Relaxed structures: Ta2SnSe4

Biaxial strain was applied to Ta2SnSe4 in the (100) plane. Positive strain is tensile. Indices refer to the conventional cell of the ordered crystal (Imm2). The atoms and the rest of the lattice relaxed, so that the only stress is the imposed one.

Ta2SnSe4 (Imm2), relaxed in PBEsol (GPAW):
{"group": "Imm2", "cell": {"a": 3.417, "b": 15.682, "c": 5.964}, "sites": [["Se", "4d", 0, 0.1438, 0.7229], ["Se", "4d", 0, 0.3569, 0.7328], ["Sn", "2a", 0, 0, 0.0153], ["Ta", "4d", 0, 0.2492, 0.0604]]}

Ta2SnSe4 (Imm2), +1.2% biaxial strain in the (100) plane, relaxed in r2SCAN (VASP):
{"group": "Imm2", "cell": {"a": 3.443, "b": 16.196, "c": 6.141}, "sites": [["Se", "4d", 0, 0.1482, 0.73], ["Se", "4d", 0, 0.3518, 0.7368], ["Sn", "2a", 0, 0, 0.9847], ["Ta", "4d", 0, 0.2496, 0.0646]]}

Ta2SnSe4 (Imm2), +1.2% biaxial strain in the (100) plane, relaxed in PBEsol (GPAW):
{"group": "Imm2", "cell": {"a": 3.4, "b": 15.87, "c": 6.035}, "sites": [["Se", "4d", 0, 0.1454, 0.7257], ["Se", "4d", 0, 0.3554, 0.7337], ["Sn", "2a", 0, 0, 0.0068], ["Ta", "4d", 0, 0.2494, 0.061]]}

Ta2SnSe4 (Imm2), +2.4% biaxial strain in the (100) plane, relaxed in r2SCAN (VASP):
{"group": "Imm2", "cell": {"a": 3.432, "b": 16.389, "c": 6.214}, "sites": [["Se", "4d", 0, 0.1495, 0.7326], ["Se", "4d", 0, 0.3502, 0.7376], ["Sn", "2a", 0, 0, 0.9763], ["Ta", "4d", 0, 0.2498, 0.0655]]}

Ta2SnSe4 (Imm2), +2.4% biaxial strain in the (100) plane, relaxed in PBEsol (GPAW):
{"group": "Imm2", "cell": {"a": 3.387, "b": 16.058, "c": 6.107}, "sites": [["Se", "4d", 0, 0.1468, 0.7285], ["Se", "4d", 0, 0.3539, 0.7343], ["Sn", "2a", 0, 0, 0.9989], ["Ta", "4d", 0, 0.2497, 0.0616]]}

Ta2SnSe4 (Imm2), +3.6% biaxial strain in the (100) plane, relaxed in r2SCAN (VASP):
{"group": "Imm2", "cell": {"a": 3.422, "b": 16.581, "c": 6.287}, "sites": [["Se", "4d", 0, 0.1507, 0.735], ["Se", "4d", 0, 0.3486, 0.7382], ["Sn", "2a", 0, 0, 0.9687], ["Ta", "4d", 0, 0.2501, 0.0663]]}

Ta2SnSe4 (Imm2), +3.6% biaxial strain in the (100) plane, relaxed in PBEsol (GPAW):
{"group": "Imm2", "cell": {"a": 3.375, "b": 16.246, "c": 6.178}, "sites": [["Se", "4d", 0, 0.1482, 0.2688], ["Se", "4d", 0, 0.3522, 0.2654], ["Sn", "2a", 0, 0, 0.0085], ["Ta", "4d", 0, 0.25, 0.9378]]}

Ta2SnSe4 (Imm2), +3.6% biaxial strain in the (100) plane, other dimensions held, relaxed in r2SCAN (VASP):
{"group": "Imm2", "cell": {"a": 3.456, "b": 16.581, "c": 6.287}, "sites": [["Se", "4d", 0, 0.151, 0.7349], ["Se", "4d", 0, 0.3481, 0.7381], ["Sn", "2a", 0, 0, 0.9677], ["Ta", "4d", 0, 0.2501, 0.0669]]}

Ta2SnSe4 (Imm2), +3.6% biaxial strain in the (100) plane, other dimensions held, relaxed in PBEsol (GPAW):
{"group": "Imm2", "cell": {"a": 3.416, "b": 16.246, "c": 6.178}, "sites": [["Se", "4d", 0, 0.1486, 0.7311], ["Se", "4d", 0, 0.3517, 0.7346], ["Sn", "2a", 0, 0, 0.9902], ["Ta", "4d", 0, 0.25, 0.063]]}
